Relaxed structures from a DFT study of these cases:
- rutile TiO2 with 1 Ga for Ti and 1 P for Ti in 8 formula units; lowest arrangement found, stress-free
- anatase TiO2 with 1 Ga for Ti and 1 P for Ti in 8 formula units; lowest arrangement found, stress-free
- α-PbO2-type TiO2 with 1 Ga for Ti and 1 P for Ti in 8 formula units; lowest arrangement found, stress-free

They can include metastable forms, forms that only their symmetry keeps from distorting, and reference structures, such as a clean host or a free molecule. Many lattices were held, and may come from another functional. Learned potentials proposed many of the starting structures, and made any amorphous part.

A crystal, started in the rutile structure (1 Ga, 16 O, 1 P and 6 Ti atoms), loosely relaxed in PBEsol with the lattice free:
24
Lattice="4.6119 4.6637 -0.0231 4.5897 -4.6414 0.1262 -4.6675 0.0855 -5.9129" pbc="T T T"
O -1.51 -1.16 -5.778
O 1.24 1.64 -5.78
Ti 4.462 0.087 -5.729
Ti 0.061 0.156 -5.66
O 3.576 1.142 -4.561
O 0.959 -0.799 -4.404
Ti 2.395 2.476 -4.415
Ti 2.211 -2.389 -4.313
O -0.876 0.97 -4.325
O 5.339 -0.596 -3.904
O 1.503 -3.019 -2.857
O 1.456 1.469 -2.899
O 3.262 3.276 -2.876
O 3.338 -1.377 -2.772
Ti 0.077 0.068 -2.769
P 4.573 -0.48 -2.546
O 3.963 0.757 -1.744
Ti 2.499 2.196 -1.527
O 5.517 -0.99 -1.398
O 0.94 -0.814 -1.435
O 3.718 -3.716 -1.27
Ga 2.288 -2.288 -1.31
O 1.559 1.335 -0.024
O 3.355 3.162 -0.044

A crystal, started in the rutile structure (GaTi6PO16), loosely relaxed in PBEsol with the lattice free:
{"group": "C2", "cell": {"a": 13.209, "b": 6.524, "c": 6.458, "beta": 118.73}, "sites": [["Ga", "2a", 0, 0.8698, 0], ["O", "2a", 0, 0.1752, 0], ["O", "2a", 0, 0.5672, 0], ["O", "2b", 0, 0.052, 0.5], ["O", "2b", 0, 0.6645, 0.5], ["O", "4c", 0.1049, 0.3765, 0.7759], ["O", "4c", 0.106, 0.3788, 0.4261], ["O", "4c", 0.1268, 0.8685, 0.9251], ["O", "4c", 0.1339, 0.8694, 0.3298], ["O", "4c", 0.2443, 0.1765, 0.2393], ["O", "4c", 0.2466, 0.5671, 0.2423], ["P", "2b", 0, 0.4191, 0.5], ["Ti", "4c", 0.1199, 0.371, 0.1423], ["Ti", "4c", 0.1279, 0.8859, 0.6166], ["Ti", "4c", 0.2464, 0.8797, 0.2242]]}

A crystal, started in the rutile structure (1 Ga, 16 O, 1 P and 6 Ti atoms), relaxed in PBEsol with the lattice free:
24
Lattice="4.5264 4.5286 -0.0045 4.6275 -4.6298 -0.0019 -4.5728 0.0522 -5.79" pbc="T T T"
Ti 0.026 0.116 -5.771
O -1.419 -1.467 -5.564
O 1.503 1.451 -5.566
Ti 2.264 -2.271 -4.432
O 0.932 -0.894 -4.338
O -0.902 0.942 -4.336
O 3.642 0.94 -4.339
P 2.507 2.067 -4.344
O 0.813 3.78 -4.329
O 1.495 1.447 -3.133
O 3.129 3.08 -3.129
O 3.219 -1.386 -2.876
Ti 4.68 -0.071 -2.856
Ti 0.009 0.027 -2.948
O 1.455 -3.152 -2.836
O 3.752 -3.697 -1.504
Ti 2.429 -2.276 -1.487
O 0.931 -0.88 -1.483
Ga 2.284 2.285 -1.521
O 5.491 -0.921 -1.41
O 3.703 0.871 -1.388
O 5.999 -3.231 -0.027
O 7.795 -1.438 -0.016
Ti 0.075 -0.066 -0.027

A crystal, started in the rutile structure (GaTi6PO16), relaxed in r2SCAN+rVV10 with the lattice free:
{"group": "Cm", "cell": {"a": 13.318, "b": 6.383, "c": 6.537, "beta": 119.37}, "sites": [["Ga", "2a", 0.3742, 0, 0.8687], ["O", "2a", 0.1312, 0, 0.3345], ["O", "2a", 0.1313, 0.5, 0.4283], ["O", "2a", 0.1314, 0.5, 0.8256], ["O", "2a", 0.132, 0, 0.9477], ["O", "2a", 0.3757, 0.5, 0.0659], ["O", "2a", 0.3777, 0.5, 0.6764], ["O", "2a", 0.3841, 0, 0.1851], ["O", "2a", 0.3862, 0, 0.5751], ["O", "4b", 0.0034, 0.3021, 0.001], ["O", "4b", 0.0258, 0.1777, 0.5149], ["O", "4b", 0.2353, 0.1798, 0.7243], ["O", "4b", 0.2592, 0.3049, 0.2567], ["P", "2a", 0.1309, 0, 0.5766], ["Ti", "2a", 0.0036, 0, 0.9828], ["Ti", "2a", 0.0076, 0.5, 0.5121], ["Ti", "2a", 0.1228, 0.5, 0.127], ["Ti", "2a", 0.2513, 0.5, 0.7474], ["Ti", "2a", 0.2596, 0, 0.2402], ["Ti", "2a", 0.3777, 0.5, 0.3643]]}

A crystal, started in the rutile structure (1 Ga, 16 O, 1 P and 6 Ti atoms), relaxed in LDA with the lattice free:
24
Lattice="4.4819 4.4825 -0.0021 4.5695 -4.5702 -0.0018 -4.5232 0.0441 -5.755" pbc="T T T"
Ti 0.012 0.087 -5.737
O -1.397 -1.438 -5.533
O 1.483 1.439 -5.534
Ti 2.254 -2.242 -4.402
O 0.923 -0.882 -4.312
O -0.893 0.935 -4.309
O 3.6 0.936 -4.311
P 2.462 2.068 -4.315
O 0.831 3.709 -4.3
O 1.473 1.429 -3.107
O 3.1 3.056 -3.104
O 3.179 -1.368 -2.858
Ti 0.012 0.031 -2.923
O 1.43 -3.12 -2.828
Ti 4.618 -0.067 -2.843
O 3.702 -3.649 -1.485
Ti 2.373 -2.257 -1.475
O 0.924 -0.873 -1.472
Ga 2.264 2.262 -1.508
O 5.434 -0.909 -1.4
O 3.659 0.869 -1.387
O 5.929 -3.188 -0.028
O 7.711 -1.407 -0.02
Ti 0.079 -0.054 -0.018

A crystal, started in the columbite structure (1 Ga, 16 O, 1 P and 6 Ti atoms), loosely relaxed in PBEsol with the lattice free:
24
Lattice="-0.0266 -0.0081 4.9127 4.6029 5.5979 -0.0338 -4.5755 5.5751 0.0155" pbc="T T T"
O -1.259 2.027 0.438
O 3.51 4.881 0.409
O -1.13 4.72 0.469
O -1.096 7.641 0.529
P 0.419 7.533 0.601
Ti 0.112 0.807 1.22
Ti 2.077 3.754 1.312
Ti -2.217 3.808 1.383
O 1.096 7.673 1.968
O 1.234 2.031 2.085
O 1.054 4.769 2.248
O -3.605 4.871 2.155
O 3.492 6.154 2.847
O -1.349 3.323 2.985
O -1.262 8.942 2.975
O -1.222 6.1 3.165
Ti -2.29 7.326 3.679
Ti 2.514 7.407 3.712
Ti -0.226 10.214 3.706
Ga -0.046 4.673 3.801
O 1.2 3.407 4.64
O -3.589 6.136 4.588
O 0.984 6.379 4.646
O 1.034 8.791 4.708

A crystal, started in the columbite structure (GaTi6PO16), loosely relaxed in PBEsol with the lattice free:
{"group": "C2", "cell": {"a": 9.026, "b": 11.269, "c": 4.796, "beta": 91.09}, "sites": [["Ga", "2a", 0, 0.5833, 0], ["O", "4c", 0.0914, 0.4393, 0.754], ["O", "4c", 0.1143, 0.0567, 0.3342], ["O", "4c", 0.1186, 0.9428, 0.8347], ["O", "4c", 0.1206, 0.3095, 0.3442], ["O", "4c", 0.1292, 0.1954, 0.8366], ["O", "4c", 0.1309, 0.5722, 0.2965], ["O", "4c", 0.1384, 0.8149, 0.3248], ["O", "4c", 0.1409, 0.7017, 0.8224], ["P", "2b", 0, 0.3835, 0.5], ["Ti", "2a", 0, 0.0898, 0], ["Ti", "2b", 0, 0.9189, 0.5], ["Ti", "4c", 0.2415, 0.8277, 0.9989], ["Ti", "4c", 0.2492, 0.662, 0.4918]]}

A crystal, started in the columbite structure (GaTi6PO16), loosely relaxed in PBEsol with the lattice free:
{"group": "C2", "cell": {"a": 9.035, "b": 11.218, "c": 4.783, "beta": 91.17}, "sites": [["Ga", "2a", 0, 0.9259, 0], ["O", "4c", 0.0916, 0.4451, 0.2559], ["O", "4c", 0.1163, 0.0638, 0.8313], ["O", "4c", 0.119, 0.3135, 0.8422], ["O", "4c", 0.1198, 0.9465, 0.3409], ["O", "4c", 0.1315, 0.5726, 0.7936], ["O", "4c", 0.1324, 0.2001, 0.3378], ["O", "4c", 0.1365, 0.705, 0.323], ["O", "4c", 0.1407, 0.8176, 0.8283], ["P", "2a", 0, 0.3866, 0], ["Ti", "2b", 0, 0.0955, 0.5], ["Ti", "2b", 0, 0.6058, 0.5], ["Ti", "4c", 0.2446, 0.8442, 0.5183], ["Ti", "4c", 0.2491, 0.1675, 0.0083]]}

A crystal, started in the columbite structure (GaTi6PO16), loosely relaxed in PBEsol with the lattice free:
{"group": "C2", "cell": {"a": 8.939, "b": 10.838, "c": 4.817, "beta": 90.63}, "sites": [["Ga", "2a", 0, 0.4185, 0], ["O", "4c", 0.106, 0.5652, 0.2077], ["O", "4c", 0.1091, 0.4547, 0.6554], ["O", "4c", 0.1148, 0.9444, 0.6677], ["O", "4c", 0.1173, 0.6814, 0.6519], ["O", "4c", 0.1182, 0.0618, 0.1697], ["O", "4c", 0.1354, 0.8117, 0.164], ["O", "4c", 0.1372, 0.1954, 0.6744], ["O", "4c", 0.1433, 0.3066, 0.171], ["P", "2b", 0, 0.5792, 0.5], ["Ti", "2a", 0, 0.9204, 0], ["Ti", "2b", 0, 0.0921, 0.5], ["Ti", "4c", 0.2413, 0.6667, 0.9943], ["Ti", "4c", 0.2481, 0.3407, 0.5025]]}

A crystal, started in the columbite structure (1 Ga, 16 O, 1 P and 6 Ti atoms), loosely relaxed in PBEsol with the lattice free:
24
Lattice="-0.0425 -0.0192 4.8045 4.525 5.4511 -0.0595 -4.4488 5.3895 0.0185" pbc="T T T"
O 3.498 4.687 0.155
O -1.113 4.67 0.348
O -1.348 2.018 0.387
O -1.244 7.386 0.392
Ti -0.079 0.926 1.214
Ti -2.368 3.601 1.199
Ti 2.314 3.591 1.18
Ti -0.103 6.216 1.204
O 1.169 7.426 1.918
O 1.183 2.007 1.957
O 1.001 4.665 1.963
O -3.596 4.671 2.214
O -1.312 3.216 2.749
O -1.077 5.927 2.762
O 3.455 5.899 2.785
O -1.054 8.851 2.804
Ti 2.077 7.123 3.533
Ti -0.062 4.347 3.555
Ga -2.34 7.05 3.629
P -0.036 9.934 3.565
O 1.008 8.78 4.266
O 1.137 3.22 4.395
O -3.625 5.766 4.419
O 0.967 5.948 4.366

A crystal, started in the columbite structure (1 Ga, 16 O, 1 P and 6 Ti atoms), relaxed in PBEsol with the lattice free:
24
Lattice="0.0246 0.0109 4.9155 4.5832 5.5907 0.0349 -4.5591 5.5706 -0.0106" pbc="T T T"
O -1.184 7.602 0.183
O -1.249 2.106 0.319
O -1.039 4.854 0.371
O 3.415 4.922 0.521
Ti 0.094 1.065 1.097
Ti -0.059 6.616 1.169
Ti -2.156 3.613 1.272
P 2.726 4.801 1.884
O 1.225 1.967 2.003
O -3.499 4.85 2.039
O 1.215 4.898 1.954
O 1.233 7.703 2.007
O 3.377 6.049 2.689
O -0.987 6.202 2.734
O -1.257 9.198 2.732
O -1.227 3.385 2.802
Ti -0.004 4.746 3.749
Ga 2.202 7.475 3.695
Ti -2.342 7.606 3.673
Ti 0.29 10.212 3.685
O 1.134 3.357 4.218
O -3.536 6.182 4.402
O 1.062 6.15 4.468
O 1.247 9.002 4.536

A crystal, started in the columbite structure (1 Ga, 16 O, 1 P and 6 Ti atoms), loosely relaxed in r2SCAN+rVV10 with the lattice free:
24
Lattice="0.0371 -0.0007 4.8999 4.5747 5.564 0.0334 -4.5596 5.5515 -0.0352" pbc="T T T"
O -1.188 7.606 0.168
O -1.255 2.101 0.301
O -1.039 4.847 0.37
O 3.397 4.894 0.51
Ti 0.096 1.08 1.097
Ti -0.064 6.597 1.137
Ti -2.159 3.616 1.251
P 2.72 4.768 1.868
O 1.216 4.87 1.947
O 1.213 1.993 1.994
O -3.502 4.842 2.009
O 1.224 7.672 1.994
O 3.361 6.014 2.671
O -1.026 6.222 2.713
O -1.261 9.156 2.685
O -1.218 3.367 2.782
Ti -2.276 7.488 3.612
Ti 0.053 4.63 3.739
Ga 2.205 7.426 3.667
Ti 0.276 10.146 3.657
O 1.157 3.323 4.226
O -3.517 6.144 4.365
O 1.06 6.12 4.439
O 1.249 8.953 4.503

A crystal, started in the columbite structure (1 Ga, 16 O, 1 P and 6 Ti atoms), loosely relaxed in LDA with the lattice free:
24
Lattice="0.0408 0.0017 4.8576 4.5469 5.5179 0.0396 -4.517 5.4933 -0.036" pbc="T T T"
O -1.158 7.536 0.169
O -1.238 2.08 0.307
O -1.027 4.807 0.374
O 3.387 4.851 0.488
Ti 0.106 1.064 1.092
Ti -0.044 6.531 1.135
Ti -2.142 3.586 1.242
P 2.703 4.722 1.847
O 1.198 4.83 1.926
O 1.232 1.974 1.973
O -3.481 4.797 1.986
O 1.23 7.601 1.984
O 3.349 5.965 2.65
O -0.998 6.147 2.702
O -1.236 9.055 2.668
O -1.203 3.337 2.768
Ti -2.254 7.423 3.59
Ga 2.21 7.362 3.646
Ti 0.273 10.051 3.64
Ti 0.04 4.611 3.7
O 1.15 3.296 4.176
O -3.48 6.081 4.321
O 1.068 6.063 4.406
O 1.26 8.875 4.481
